Relaxed point defects in CdHfSc4As6O24 (Cm)

Each is one defect in a periodic cell, named by the atoms that it adds and removes. Nearby atoms may have rearranged, and its site needn't be the most stable one. Unless it was free, the lattice is the bulk crystal's, which may come from another functional.

One O vacancy (As18Cd3Hf3O71Sc12), relaxed in r2SCAN:
107
Lattice="9.14 0 -0.0057 -22.85 -10.1482 0.0143 12.3487 0 -13.7256" pbc="T T T"
As 12.421 0 -13.561
O -0.642 -6.776 -12.685
O 3.928 -3.372 -12.688
O 17.571 0 -12.654
As -2.35 -6.803 -12.594
As 11.36 -3.345 -12.603
As 15.855 0 -12.628
O 3.299 -6.785 -12.106
O 7.869 -3.363 -12.109
O -7.725 -8.842 -11.877
O 6.058 -5.504 -11.859
O 1.488 -4.644 -11.856
O 15.125 -1.306 -11.891
O -2.935 -8.174 -11.84
O 10.775 -1.974 -11.849
Sc 1.147 -6.751 -11.335
Sc 5.717 -3.397 -11.338
Sc 19.271 0 -11.328
Cd -4.444 -6.759 -10.268
Cd 9.266 -3.389 -10.277
Cd 13.83 0 -10.27
O 4.383 -2.15 -10.051
O -4.784 -8.925 -10.009
O -0.187 -7.998 -10.048
O -0.176 -5.553 -10.035
O 4.394 -4.595 -10.037
O 8.926 -1.223 -10.018
O 11.487 0 -9.668
O 2.334 -6.769 -9.6
O 6.904 -3.379 -9.603
As -0.89 -6.775 -9.125
As 3.68 -3.373 -9.128
As 8.22 0 -9.092
O -2.566 -6.765 -9.04
O 2.004 -3.383 -9.043
O 15.69 0 -9.03
As 7.185 -3.383 -7.951
As 11.738 0 -7.995
As -6.525 -6.765 -7.942
O -4.86 -6.762 -7.821
O -0.29 -3.386 -7.824
O 13.401 0 -7.846
O -0.658 -6.777 -7.446
O 3.912 -3.371 -7.449
O 8.46 0 -7.422
O -11.86 -8.892 -7.121
O -7.269 -8.024 -7.082
O 1.872 -5.507 -7.089
O -2.698 -4.642 -7.086
O 6.441 -2.124 -7.091
O 10.99 -1.256 -7.135
Sc -2.972 -6.766 -6.885
Sc 1.598 -3.383 -6.888
Sc 15.279 0 -6.863
Sc -8.558 -6.771 -5.732
Sc 5.151 -3.377 -5.741
Sc 9.73 0 -5.733
O -8.832 -8.877 -5.331
O -4.254 -8.036 -5.338
O -4.26 -5.488 -5.333
O 0.31 -4.66 -5.336
O 0.316 -2.112 -5.341
O 4.878 -1.271 -5.34
O -1.652 -6.763 -5.134
O 2.918 -3.385 -5.137
O 7.461 0 -5.116
As -5.023 -6.765 -4.568
As -0.453 -3.384 -4.571
O -6.712 -6.773 -4.528
O -2.142 -3.375 -4.531
As 4.125 0 -4.543
O 11.578 0 -4.538
As -10.633 -6.763 -3.464
As 3.077 -3.385 -3.472
As 7.655 0 -3.456
O -8.958 -6.769 -3.366
O -4.388 -3.379 -3.369
O 9.33 0 -3.428
O -4.855 -6.757 -2.866
O -0.285 -3.392 -2.869
O 4.326 0 -2.853
O -15.981 -8.907 -2.581
O -11.432 -8.009 -2.628
O -2.299 -5.527 -2.624
O -6.869 -4.621 -2.621
O 2.278 -2.139 -2.637
O 6.869 -1.242 -2.595
Sc -7.089 -6.758 -2.31
Sc -2.519 -3.39 -2.313
Sc 11.14 0 -2.298
Hf -12.695 -6.824 -1.166
Hf 1.015 -3.324 -1.175
Hf 5.655 0 -1.128
O -12.977 -8.893 -0.921
O -8.361 -8.022 -0.85
O -8.374 -5.5 -0.866
O -3.804 -4.648 -0.868
O -3.791 -2.126 -0.853
O 0.733 -1.255 -0.929
O -5.733 -6.782 -0.582
O -1.163 -3.366 -0.585
O 3.412 0 -0.605
O -10.832 -6.762 -0.22
O -6.262 -3.386 -0.223
O 7.477 0 -0.146
As -9.164 -6.756 -0.034
As -4.594 -3.392 -0.037
